Relaxed structures: Fm-3m CaO(100) on F-43m GaSb(110)

9 cells of CaO(100) on 4 of GaSb(110), with [01-2] along [1-1-1]; the film is strained by +4.1% and −1.9% in the plane and −0.4% along its normal. The learned potential PET-MAD placed the film on the substrate, for up to three pairs of terminations. DFT then relaxed up to 6 Å on each side of the interface, with the rest of the substrate held and the rest of the film rigid, and the same atoms of each slab alone.

The interface (72 Ca, 44 Ga, 72 O and 44 Sb atoms), relaxed in r2SCAN+rVV10:
232
Lattice="8.6404 6.1097 0 -8.6404 6.1097 0 0 0 56" pbc="T T F"
Sb -2.166 1.736 7.3
Sb 2.155 1.736 7.3
Sb -2.166 7.846 7.3
Sb 2.155 7.846 7.3
Ga -0.007 0.458 8.08
Ga -4.328 6.568 8.08
Ga -0.007 6.568 8.08
Ga 4.313 6.568 8.08
Ga -2.155 3.026 9.637
Ga 2.165 3.026 9.637
Ga -2.155 9.136 9.637
Ga 2.165 9.136 9.637
Sb -4.317 4.568 9.765
Sb 0.003 4.568 9.765
Sb 4.323 4.568 9.765
Sb 0.003 10.677 9.765
Ga 0.003 0.015 11.908
Sb -2.157 1.552 11.872
Sb 2.163 1.552 11.872
Ga -4.317 6.124 11.908
Ga 0.003 6.124 11.908
Ga 4.323 6.124 11.908
Sb -2.157 7.662 11.872
Sb 2.163 7.662 11.872
Ga -2.16 3.055 14.054
Ga 2.16 3.055 14.054
Sb -4.32 4.582 14.054
Sb 0 4.582 14.054
Sb 4.32 4.582 14.054
Ga -2.16 9.165 14.054
Ga 2.16 9.165 14.054
Sb 0 10.692 14.054
Ga 0 0 16.214
Sb -2.16 1.527 16.214
Sb 2.16 1.527 16.214
Ga -4.32 6.11 16.214
Ga 0 6.11 16.214
Ga 4.32 6.11 16.214
Sb -2.16 7.637 16.214
Sb 2.16 7.637 16.214
Ga -2.16 3.055 18.374
Ga 2.16 3.055 18.374
Sb -4.32 4.582 18.374
Sb 0 4.582 18.374
Sb 4.32 4.582 18.374
Ga -2.16 9.165 18.374
Ga 2.16 9.165 18.374
Sb 0 10.692 18.374
Ga 0 0 20.534
Sb -2.16 1.527 20.534
Sb 2.16 1.527 20.534
Ga -4.32 6.11 20.534
Ga 0 6.11 20.534
Ga 4.32 6.11 20.534
Sb -2.16 7.637 20.534
Sb 2.16 7.637 20.534
Ga -2.16 3.055 22.694
Ga 2.16 3.055 22.694
Sb -4.32 4.582 22.694
Sb 0 4.582 22.694
Sb 4.32 4.582 22.694
Ga -2.16 9.165 22.694
Ga 2.16 9.165 22.694
Sb 0 10.692 22.694
Ga -8.611 6.116 24.84
Ga -4.353 6.11 24.834
Sb -2.188 7.614 24.819
Sb 2.181 7.551 24.77
Sb 6.496 7.616 24.823
Sb 2.167 1.585 24.876
Ga 4.352 6.047 24.95
Ga -0.014 6.091 24.912
Ga -2.055 3.083 26.918
Sb -4.333 4.435 26.915
Sb 0.015 10.477 26.867
Ga 2.222 3.192 27.003
Ga 2.185 8.927 26.971
Ga -2.252 9.119 26.965
Sb 0.031 4.684 27.197
Sb 4.368 4.72 27.299
Ga -0.041 0.283 28.434
Ga -4.366 6.423 28.561
Sb 2.087 1.6 29.115
Sb -1.992 1.81 29.215
Sb -2.269 7.809 29.248
Sb 2.071 7.94 29.384
Ga -0.08 6.178 29.525
Ga 4.402 6.489 29.592
O -0.168 5.518 31.361
O 4.538 6.067 31.507
Ca 0.275 2.979 31.896
Ca 5.073 3.649 31.948
Ca -2.692 5.147 32.005
Ca 2.178 5.775 31.996
Ca 4.056 8.633 32.048
Ca 1.23 10.553 32.04
O -5.021 4.798 32.148
Ca 7.042 6.445 32.054
Ca -5.515 7.162 32.109
Ca -0.718 7.963 32.085
O 0.698 0.684 32.191
O -2.203 2.823 32.222
O 2.651 3.47 32.173
O -1.181 10.236 32.166
O -3.131 7.466 32.251
O 1.662 8.14 32.279
Ca -2.142 2.762 34.43
O 0.244 3.142 34.398
Ca 2.644 3.43 34.422
O 5.047 3.82 34.408
O -2.578 5.144 34.424
O 2.169 5.796 34.398
O 6.92 6.474 34.422
O -0.707 7.8 34.44
O 4.094 8.48 34.426
Ca -1.196 10.231 34.445
O 1.217 10.567 34.449
Ca 0.732 0.717 34.452
Ca -5.034 4.798 34.451
Ca -0.229 5.459 34.503
Ca 4.57 6.138 34.482
O -5.522 7.157 34.468
Ca -3.109 7.503 34.468
Ca 1.695 8.184 34.471
O 0.729 0.716 36.821
O -2.151 2.753 36.821
Ca 0.249 3.092 36.821
O 2.649 3.432 36.821
Ca 5.05 3.771 36.821
O -5.031 4.79 36.821
Ca -2.631 5.129 36.821
O -0.231 5.468 36.821
Ca 2.169 5.808 36.821
O 4.57 6.147 36.821
Ca 6.97 6.487 36.821
Ca -5.511 7.165 36.821
O -3.111 7.505 36.821
Ca -0.711 7.844 36.821
O 1.689 8.184 36.821
Ca 4.089 8.523 36.821
O -1.191 10.22 36.821
Ca 1.209 10.56 36.821
Ca 0.729 0.716 39.208
Ca -2.151 2.753 39.208
O 0.249 3.092 39.208
Ca 2.649 3.432 39.208
O 5.05 3.771 39.208
Ca -5.031 4.79 39.208
O -2.631 5.129 39.208
Ca -0.231 5.468 39.208
O 2.169 5.808 39.208
Ca 4.57 6.147 39.208
O 6.97 6.487 39.208
O -5.511 7.165 39.208
Ca -3.111 7.505 39.208
O -0.711 7.844 39.208
Ca 1.689 8.184 39.208
O 4.089 8.523 39.208
Ca -1.191 10.22 39.208
O 1.209 10.56 39.208
O 0.729 0.716 41.595
O -2.151 2.753 41.595
Ca 0.249 3.092 41.595
O 2.649 3.432 41.595
Ca 5.05 3.771 41.595
O -5.031 4.79 41.595
Ca -2.631 5.129 41.595
O -0.231 5.468 41.595
Ca 2.169 5.808 41.595
O 4.57 6.147 41.595
Ca 6.97 6.487 41.595
Ca -5.511 7.165 41.595
O -3.111 7.505 41.595
Ca -0.711 7.844 41.595
O 1.689 8.184 41.595
Ca 4.089 8.523 41.595
O -1.191 10.22 41.595
Ca 1.209 10.56 41.595
Ca 0.729 0.716 43.982
Ca -2.151 2.753 43.982
O 0.249 3.092 43.982
Ca 2.649 3.432 43.982
O 5.05 3.771 43.982
Ca -5.031 4.79 43.982
O -2.631 5.129 43.982
Ca -0.231 5.468 43.982
O 2.169 5.808 43.982
Ca 4.57 6.147 43.982
O 6.97 6.487 43.982
O -5.511 7.165 43.982
Ca -3.111 7.505 43.982
O -0.711 7.844 43.982
Ca 1.689 8.184 43.982
O 4.089 8.523 43.982
Ca -1.191 10.22 43.982
O 1.209 10.56 43.982
O 0.729 0.716 46.352
O -2.152 2.753 46.352
Ca 0.251 3.094 46.36
O 2.649 3.432 46.352
Ca 5.051 3.772 46.36
O -5.032 4.789 46.352
Ca -2.629 5.13 46.36
O -0.232 5.468 46.352
Ca 2.171 5.809 46.36
O 4.569 6.147 46.352
Ca 6.971 6.488 46.36
Ca -5.509 7.167 46.36
O -3.112 7.505 46.352
Ca -0.709 7.846 46.36
O 1.688 8.184 46.352
Ca 4.091 8.524 46.36
O -1.192 10.22 46.352
Ca 1.211 10.561 46.36
Ca 0.731 0.716 48.707
Ca -2.15 2.752 48.707
O 0.25 3.09 48.679
Ca 2.651 3.431 48.707
O 5.05 3.768 48.679
Ca -5.03 4.789 48.707
O -2.631 5.126 48.679
Ca -0.229 5.468 48.707
O 2.17 5.805 48.679
Ca 4.571 6.147 48.707
O 6.97 6.484 48.679
O -5.511 7.163 48.679
Ca -3.11 7.504 48.707
O -0.71 7.842 48.679
Ca 1.691 8.183 48.707
O 4.09 8.52 48.679
Ca -1.19 10.22 48.707
O 1.21 10.557 48.679

The strained slab of Fm-3m CaO(100) alone (72 Ca and 72 O atoms), relaxed in r2SCAN+rVV10:
144
Lattice="8.6404 6.1097 0 -8.6404 6.1097 0 0 0 30.24" pbc="T T F"
O 0.738 0.712 6.843
O -2.142 2.749 6.843
Ca 0.259 3.089 6.824
O 2.658 3.428 6.843
Ca 5.059 3.768 6.824
O -5.022 4.785 6.843
Ca -2.622 5.125 6.824
O -0.222 5.464 6.843
Ca 2.179 5.804 6.824
O 4.579 6.143 6.843
Ca 6.979 6.483 6.824
Ca -5.502 7.162 6.824
O -3.102 7.501 6.843
Ca -0.702 7.841 6.824
O 1.698 8.18 6.843
Ca 4.099 8.52 6.824
O -1.182 10.216 6.843
Ca 1.219 10.556 6.824
Ca 0.738 0.713 9.166
Ca -2.142 2.749 9.166
O 0.258 3.089 9.156
Ca 2.658 3.428 9.166
O 5.059 3.768 9.156
Ca -5.022 4.786 9.166
O -2.622 5.125 9.156
Ca -0.222 5.465 9.166
O 2.178 5.804 9.156
Ca 4.578 6.144 9.166
O 6.979 6.483 9.156
O -5.502 7.162 9.156
Ca -3.102 7.501 9.166
O -0.702 7.841 9.156
Ca 1.698 8.18 9.166
O 4.098 8.52 9.156
Ca -1.182 10.217 9.166
O 1.218 10.556 9.156
O 0.738 0.713 11.54
O -2.142 2.75 11.54
Ca 0.258 3.089 11.54
O 2.658 3.429 11.54
Ca 5.058 3.768 11.54
O -5.022 4.786 11.54
Ca -2.622 5.126 11.54
O -0.222 5.465 11.54
Ca 2.178 5.804 11.54
O 4.578 6.144 11.54
Ca 6.979 6.483 11.54
Ca -5.502 7.162 11.54
O -3.102 7.502 11.54
Ca -0.702 7.841 11.54
O 1.698 8.181 11.54
Ca 4.098 8.52 11.54
O -1.182 10.217 11.54
Ca 1.218 10.556 11.54
Ca 0.738 0.713 13.927
Ca -2.142 2.75 13.927
O 0.258 3.089 13.927
Ca 2.658 3.429 13.927
O 5.058 3.768 13.927
Ca -5.022 4.786 13.927
O -2.622 5.126 13.927
Ca -0.222 5.465 13.927
O 2.178 5.804 13.927
Ca 4.578 6.144 13.927
O 6.979 6.483 13.927
O -5.502 7.162 13.927
Ca -3.102 7.502 13.927
O -0.702 7.841 13.927
Ca 1.698 8.181 13.927
O 4.098 8.52 13.927
Ca -1.182 10.217 13.927
O 1.218 10.556 13.927
O 0.738 0.713 16.314
O -2.142 2.75 16.314
Ca 0.258 3.089 16.314
O 2.658 3.429 16.314
Ca 5.058 3.768 16.314
O -5.022 4.786 16.314
Ca -2.622 5.126 16.314
O -0.222 5.465 16.314
Ca 2.178 5.804 16.314
O 4.578 6.144 16.314
Ca 6.979 6.483 16.314
Ca -5.502 7.162 16.314
O -3.102 7.502 16.314
Ca -0.702 7.841 16.314
O 1.698 8.181 16.314
Ca 4.098 8.52 16.314
O -1.182 10.217 16.314
Ca 1.218 10.556 16.314
Ca 0.738 0.713 18.701
Ca -2.142 2.75 18.701
O 0.258 3.089 18.701
Ca 2.658 3.429 18.701
O 5.058 3.768 18.701
Ca -5.022 4.786 18.701
O -2.622 5.126 18.701
Ca -0.222 5.465 18.701
O 2.178 5.804 18.701
Ca 4.578 6.144 18.701
O 6.979 6.483 18.701
O -5.502 7.162 18.701
Ca -3.102 7.502 18.701
O -0.702 7.841 18.701
Ca 1.698 8.181 18.701
O 4.098 8.52 18.701
Ca -1.182 10.217 18.701
O 1.218 10.556 18.701
O 0.737 0.713 21.071
O -2.143 2.749 21.071
Ca 0.26 3.09 21.079
O 2.657 3.428 21.071
Ca 5.06 3.769 21.079
O -5.023 4.786 21.071
Ca -2.62 5.127 21.079
O -0.223 5.465 21.071
Ca 2.18 5.806 21.079
O 4.578 6.144 21.071
Ca 6.98 6.485 21.079
Ca -5.5 7.163 21.079
O -3.103 7.502 21.071
Ca -0.7 7.842 21.079
O 1.697 8.18 21.071
Ca 4.1 8.521 21.079
O -1.183 10.217 21.071
Ca 1.22 10.558 21.079
Ca 0.739 0.713 23.426
Ca -2.141 2.749 23.426
O 0.259 3.086 23.398
Ca 2.659 3.428 23.426
O 5.059 3.765 23.398
Ca -5.021 4.786 23.426
O -2.622 5.123 23.398
Ca -0.221 5.465 23.426
O 2.179 5.802 23.398
Ca 4.58 6.143 23.426
O 6.979 6.481 23.398
O -5.502 7.159 23.398
Ca -3.101 7.501 23.426
O -0.702 7.838 23.398
Ca 1.699 8.18 23.426
O 4.099 8.517 23.398
Ca -1.181 10.216 23.426
O 1.219 10.554 23.398
